Relaxed structures: Cu11Sb3 with Au on 10 of 22 Cu sites and Zn on 2 of 6 Sb sites

The cell and atoms relaxed within their starting symmetry. The learned potential PET-MAD chose the sites of any additives.

The crystal (Au10Cu12Sb4Zn2), relaxed in r2SCAN:
28
Lattice="6.4948 0.0059 0.2752 0.7148 6.5579 0.3179 2.1871 2.044 10.7011" pbc="T T T"
Au 0.874 1.209 0.428
Au 4.308 4.026 1.02
Au 6.35 5.73 1.843
Cu 2.563 2.373 2.106
Cu 3.609 6.353 2.246
Cu 6.532 3.108 2.427
Zn 0.812 0.774 3.115
Au 4.719 1.323 3.338
Au 1.845 4.672 3.375
Zn 4.386 4.01 3.624
Au 2.417 2.248 4.796
Cu 3.465 6.163 4.81
Cu 6.325 2.829 4.907
Au 6.014 5.47 5.076
Cu 4.595 1.239 6.06
Cu 1.667 4.482 6.147
Cu 4.22 3.825 6.178
Cu 7.783 7.105 6.266
Au 3.355 6.075 7.409
Au 6.365 2.736 7.506
Sb 2.618 2.26 7.74
Sb 6.252 5.794 8.042
Cu 4.35 4.019 8.817
Cu 8.344 4.552 9.235
Cu 8.025 7.06 9.645
Au 5.596 8.119 10.001
Sb 3.664 6.04 10.696
Sb 6.611 3.372 10.945
